Relaxed structures from a DFT study of N on C's site next to O on C's site in SiC (P63mc); 4H polytype

They can include metastable forms, forms that only their symmetry keeps from distorting, and reference structures, such as a clean host or a free molecule. Many lattices were held, and may come from another functional. Learned potentials proposed many of the starting structures, and made any amorphous part.

A supercell with the defect (46 C, 1 N, 1 O and 48 Si atoms, charge +1), relaxed in r2SCAN:
96
Lattice="9.2337 5.3311 0 -9.2337 5.3311 0 0 5.3311 10.0772" pbc="T T T"
Si -4.6 2.705 0.019
Si -6.162 5.32 0.014
Si 3.106 5.34 0.003
Si 6.167 5.34 0.003
Si -4.603 7.985 0.01
Si -1.495 8.025 0.013
O -2.555 5.471 1.607
N -1.393 8.064 1.819
C -1.546 2.69 1.873
C 1.512 2.696 1.884
C -6.289 5.333 1.889
C 3.127 5.34 1.894
C 6.16 5.318 1.889
C 0.059 5.361 1.868
C -4.638 7.939 1.885
C 1.548 7.997 1.887
C 4.644 8.1 1.917
C -0.038 10.671 1.883
Si -0.009 1.781 2.517
Si -1.404 4.432 2.484
Si 4.642 4.409 2.526
Si 1.581 4.467 2.52
Si -6.231 7.1 2.516
Si 0.007 7.138 2.489
Si 3.103 7.137 2.531
Si 6.149 7.132 2.533
Si -1.541 9.747 2.492
Si 1.477 9.767 2.52
Si -3.549 6.623 2.64
Si -4.797 4.559 2.691
C 1.531 4.436 4.412
C -1.572 4.45 4.359
C -3.101 7.033 4.406
C -6.177 7.088 4.415
C -0.018 7.109 4.376
C 3.067 7.089 4.423
C 6.141 7.099 4.422
C -4.62 9.749 4.417
C -1.556 9.738 4.381
C 1.515 9.764 4.414
C -0.016 12.43 4.407
C 4.546 9.72 4.54
Si -0.01 5.338 5.016
Si 3.074 5.316 5.042
Si -7.709 7.99 5.038
Si -4.635 7.976 5.04
Si -1.562 7.967 5.002
Si 1.528 7.992 5.032
Si 7.68 7.993 5.019
Si -3.083 10.646 5.028
Si -0.018 10.646 5.024
Si -3.116 5.282 5.086
Si 4.591 7.956 5.09
Si 3.034 10.65 5.089
C 0 5.335 6.906
C -4.61 7.988 6.927
C -1.543 7.983 6.901
C 1.54 7.993 6.919
C -6.147 10.655 6.935
C -3.062 10.66 6.925
C 0.004 10.659 6.909
C -1.533 13.346 6.906
C 1.541 13.326 6.924
C 4.622 7.97 6.975
C 6.159 10.641 6.959
C 3.072 10.663 6.96
Si 1.543 6.221 7.549
Si -3.067 8.88 7.539
Si -0.001 8.882 7.535
Si -1.512 11.572 7.518
Si 0.009 14.226 7.544
Si -1.535 6.216 7.552
Si -6.152 8.881 7.557
Si 3.079 8.879 7.57
Si 6.164 8.87 7.584
Si -4.606 11.53 7.577
Si 1.54 11.554 7.56
Si 4.619 11.552 7.575
C -1.527 6.225 9.447
C 1.554 6.232 9.446
C 0.012 8.894 9.435
C -1.475 11.598 9.41
C 0.022 14.234 9.44
C -6.141 8.891 9.452
C -3.046 8.903 9.454
C 3.097 8.886 9.464
C 6.178 8.879 9.491
C -4.576 11.523 9.508
C 1.567 11.56 9.45
C 4.638 11.578 9.472
Si -2.971 10.682 9.947
Si 0.045 10.671 10.048
Si 0.013 5.343 10.069
Si -1.515 7.995 10.057
Si 1.549 8.006 10.069
Si 1.558 13.335 10.071

A supercell with the defect (46 C, 1 N, 1 O and 48 Si atoms, charge +1), relaxed in HSE06:
96
Lattice="9.2337 5.3311 0 -9.2337 5.3311 0 0 5.3311 10.0772" pbc="T T T"
Si -4.6 2.705 0.019
Si -6.162 5.32 0.014
Si 3.107 5.341 0.003
Si 6.167 5.34 0.002
Si -4.603 7.984 0.009
Si -1.493 8.027 0.015
O -2.556 5.475 1.609
N -1.388 8.068 1.819
C -1.547 2.69 1.873
C 1.511 2.697 1.884
C -6.29 5.333 1.889
C 3.127 5.34 1.894
C 6.16 5.318 1.89
C 0.059 5.362 1.867
C -4.638 7.937 1.886
C 1.549 7.998 1.886
C 4.644 8.101 1.918
C -0.038 10.672 1.883
Si -0.01 1.782 2.517
Si -1.406 4.435 2.483
Si 4.642 4.407 2.526
Si 1.58 4.468 2.52
Si -6.232 7.099 2.516
Si 0.007 7.14 2.488
Si 3.104 7.137 2.531
Si 6.149 7.131 2.533
Si -1.539 9.746 2.491
Si 1.475 9.768 2.52
Si -3.554 6.616 2.641
Si -4.801 4.556 2.694
C 1.53 4.435 4.411
C -1.573 4.45 4.359
C -3.101 7.031 4.406
C -6.176 7.087 4.415
C -0.018 7.109 4.375
C 3.067 7.088 4.423
C 6.141 7.099 4.422
C -4.62 9.748 4.417
C -1.556 9.737 4.381
C 1.515 9.763 4.414
C -0.016 12.43 4.407
C 4.546 9.719 4.542
Si -0.011 5.338 5.015
Si 3.074 5.316 5.042
Si -7.709 7.989 5.037
Si -4.635 7.975 5.039
Si -1.562 7.966 5.002
Si 1.527 7.991 5.031
Si 7.68 7.993 5.018
Si -3.083 10.645 5.028
Si -0.018 10.645 5.023
Si -3.117 5.281 5.088
Si 4.591 7.954 5.091
Si 3.033 10.65 5.089
C 0 5.335 6.905
C -4.609 7.988 6.926
C -1.543 7.983 6.901
C 1.54 7.993 6.919
C -6.147 10.655 6.935
C -3.062 10.66 6.926
C 0.004 10.659 6.909
C -1.533 13.346 6.906
C 1.541 13.326 6.923
C 4.623 7.97 6.977
C 6.159 10.641 6.96
C 3.072 10.663 6.961
Si 1.543 6.221 7.549
Si -3.067 8.88 7.539
Si -0.001 8.882 7.535
Si -1.512 11.573 7.518
Si 0.009 14.226 7.544
Si -1.535 6.215 7.553
Si -6.152 8.88 7.556
Si 3.079 8.879 7.57
Si 6.164 8.869 7.585
Si -4.606 11.529 7.578
Si 1.54 11.554 7.56
Si 4.619 11.552 7.575
C -1.527 6.225 9.447
C 1.555 6.232 9.446
C 0.012 8.894 9.435
C -1.474 11.6 9.41
C 0.023 14.235 9.44
C -6.141 8.891 9.451
C -3.046 8.903 9.454
C 3.097 8.887 9.464
C 6.179 8.879 9.492
C -4.576 11.523 9.508
C 1.567 11.561 9.45
C 4.639 11.579 9.472
Si -2.97 10.683 9.948
Si 0.045 10.671 10.047
Si 0.014 5.344 10.069
Si -1.515 7.995 10.056
Si 1.549 8.007 10.068
Si 1.558 13.336 10.071

A supercell with the defect (46 C, 1 N, 1 O and 48 Si atoms, charge +1), relaxed in PBEsol:
96
Lattice="9.2337 5.3311 0 -9.2337 5.3311 0 0 5.3311 10.0772" pbc="T T T"
Si -4.601 2.703 0.019
Si -6.162 5.32 0.013
Si 3.106 5.341 0.002
Si 6.167 5.34 0.002
Si -4.606 7.987 0.006
Si -1.501 8.02 0.013
O -2.557 5.454 1.599
N -1.428 8.041 1.833
C -1.547 2.682 1.873
C 1.513 2.695 1.885
C -6.282 5.334 1.888
C 3.126 5.345 1.894
C 6.159 5.319 1.89
C 0.059 5.36 1.868
C -4.638 7.951 1.884
C 1.542 7.996 1.887
C 4.645 8.104 1.917
C -0.04 10.664 1.884
Si -0.008 1.776 2.518
Si -1.404 4.424 2.486
Si 4.638 4.414 2.525
Si 1.582 4.467 2.521
Si -6.222 7.1 2.516
Si 0.003 7.132 2.494
Si 3.104 7.142 2.531
Si 6.148 7.129 2.532
Si -1.547 9.744 2.497
Si 1.479 9.766 2.521
Si -3.518 6.658 2.634
Si -4.78 4.565 2.685
C 1.531 4.436 4.413
C -1.573 4.451 4.359
C -3.095 7.042 4.413
C -6.173 7.089 4.414
C -0.017 7.109 4.379
C 3.067 7.09 4.422
C 6.141 7.099 4.422
C -1.556 9.739 4.385
C -4.621 9.751 4.416
C 1.517 9.764 4.413
C -0.015 12.43 4.407
C 4.551 9.723 4.536
Si -0.011 5.337 5.017
Si 3.073 5.317 5.043
Si -7.708 7.989 5.038
Si -4.634 7.978 5.039
Si -1.559 7.97 5.011
Si 1.529 7.993 5.032
Si 7.68 7.994 5.018
Si -3.084 10.647 5.029
Si -0.017 10.646 5.024
Si -3.116 5.285 5.085
Si 4.592 7.956 5.089
Si 3.036 10.652 5.085
C 0 5.334 6.907
C -4.61 7.989 6.926
C -1.541 7.984 6.905
C 1.54 7.993 6.919
C -6.148 10.656 6.936
C -3.062 10.66 6.927
C 0.005 10.658 6.909
C -1.534 13.347 6.904
C 1.541 13.326 6.924
C 4.623 7.971 6.976
C 6.159 10.643 6.959
C 3.073 10.663 6.959
Si 1.542 6.221 7.55
Si -3.068 8.878 7.539
Si -0.001 8.882 7.538
Si -1.512 11.573 7.515
Si 0.007 14.224 7.546
Si -1.535 6.215 7.554
Si -6.153 8.88 7.556
Si 3.078 8.88 7.569
Si 6.163 8.87 7.583
Si -4.607 11.53 7.578
Si 1.54 11.554 7.56
Si 4.619 11.552 7.574
C -1.527 6.223 9.447
C 1.553 6.231 9.447
C 0.011 8.893 9.437
C -1.475 11.598 9.407
C 0.019 14.231 9.445
C -6.143 8.89 9.451
C -3.048 8.897 9.451
C 3.095 8.887 9.463
C 6.176 8.879 9.49
C -4.578 11.523 9.507
C 1.566 11.56 9.45
C 4.638 11.578 9.471
Si -2.974 10.677 9.939
Si 0.043 10.67 10.048
Si 0.013 5.341 10.07
Si -1.515 7.992 10.057
Si 1.548 8.006 10.07
Si 1.556 13.334 10.072

A supercell with the defect (46 C, 1 N, 1 O and 48 Si atoms, charge +1), relaxed in RPBE:
96
Lattice="9.2337 5.3311 0 -9.2337 5.3311 0 0 5.3311 10.0772" pbc="T T T"
Si -4.601 2.704 0.02
Si -6.162 5.32 0.012
Si 3.106 5.341 0.002
Si 6.167 5.34 0.002
Si -4.605 7.987 0.006
Si -1.501 8.021 0.012
O -2.566 5.447 1.601
N -1.428 8.042 1.834
C -1.545 2.681 1.873
C 1.514 2.695 1.885
C -6.284 5.334 1.885
C 3.127 5.346 1.894
C 6.159 5.321 1.891
C 0.059 5.36 1.868
C -4.637 7.952 1.883
C 1.544 7.996 1.887
C 4.647 8.108 1.918
C -0.039 10.664 1.884
Si -0.008 1.777 2.517
Si -1.401 4.422 2.487
Si 4.639 4.414 2.526
Si 1.583 4.467 2.521
Si -6.222 7.1 2.516
Si 0.004 7.133 2.494
Si 3.105 7.143 2.531
Si 6.148 7.131 2.532
Si -1.547 9.745 2.497
Si 1.479 9.766 2.521
Si -3.532 6.652 2.641
Si -4.783 4.569 2.687
C 1.531 4.436 4.412
C -1.572 4.451 4.359
C -3.094 7.043 4.414
C -6.173 7.089 4.414
C -0.017 7.109 4.379
C 3.067 7.09 4.422
C 6.141 7.099 4.422
C -1.556 9.74 4.385
C -4.62 9.751 4.416
C 1.517 9.764 4.413
C -0.015 12.43 4.407
C 4.551 9.722 4.538
Si -0.011 5.337 5.017
Si 3.074 5.317 5.042
Si -7.708 7.989 5.037
Si -4.633 7.978 5.04
Si -1.558 7.971 5.01
Si 1.529 7.992 5.032
Si 7.68 7.994 5.018
Si -3.083 10.647 5.029
Si -0.017 10.646 5.024
Si -3.115 5.286 5.085
Si 4.593 7.955 5.089
Si 3.036 10.652 5.086
C 0 5.334 6.907
C -4.61 7.988 6.926
C -1.54 7.984 6.905
C 1.54 7.993 6.919
C -6.148 10.656 6.936
C -3.063 10.66 6.927
C 0.005 10.658 6.909
C -1.534 13.347 6.905
C 1.541 13.326 6.924
C 4.623 7.971 6.976
C 6.159 10.643 6.959
C 3.073 10.663 6.96
Si 1.542 6.221 7.55
Si -3.067 8.878 7.539
Si -0.001 8.882 7.537
Si -1.512 11.573 7.516
Si 0.008 14.224 7.546
Si -1.535 6.215 7.554
Si -6.153 8.88 7.556
Si 3.078 8.88 7.569
Si 6.164 8.87 7.584
Si -4.607 11.53 7.578
Si 1.54 11.554 7.56
Si 4.62 11.552 7.575
C -1.527 6.223 9.447
C 1.553 6.231 9.446
C -3.048 8.896 9.449
C 0.012 8.894 9.436
C -1.475 11.598 9.407
C 1.567 11.56 9.45
C 0.019 14.232 9.444
C -6.142 8.89 9.451
C 3.096 8.887 9.463
C 6.177 8.88 9.49
C -4.579 11.523 9.506
C 4.638 11.579 9.472
Si -2.975 10.676 9.934
Si 0.044 10.67 10.048
Si 0.013 5.341 10.07
Si -1.515 7.993 10.056
Si 1.549 8.006 10.069
Si 1.556 13.334 10.072
